Relaxed structures: Ag3Sn with Zn on 9 of 18 Ag sites

The cell and atoms relaxed within their starting symmetry. The learned potential PET-MAD chose the sites of any additives.

The crystal (Ag9Sn6Zn9), relaxed in r2SCAN:
24
Lattice="7.4707 -0.4544 0.7654 2.9212 6.4826 0.0576 1.581 1.1225 9.1966" pbc="T T T"
Ag 4.366 4.719 0.546
Ag 2.386 2.691 0.916
Zn 4.263 0.735 1.543
Sn 6.8 2.213 1.803
Zn 1.57 0.433 2.033
Ag 6.245 4.939 2.713
Sn 9.32 4.983 2.688
Zn 4.266 3.103 2.84
Zn 9.067 2.437 4.222
Sn 4.098 0.559 4.539
Zn 4.422 5.622 4.548
Ag 7.155 0.583 4.574
Ag 3.48 3.246 5.373
Sn 6.538 3.335 5.406
Zn 9.159 4.723 5.603
Zn 1.477 1.464 5.858
Zn 6.28 0.827 7.082
Ag 7.229 5.547 7.193
Sn 4.135 5.378 7.415
Sn 3.612 1.743 8.107
Ag 9.066 3.467 8.148
Ag 6.172 3.206 8.372
Ag 7.948 1.046 9.192
Zn 8.783 5.842 9.406
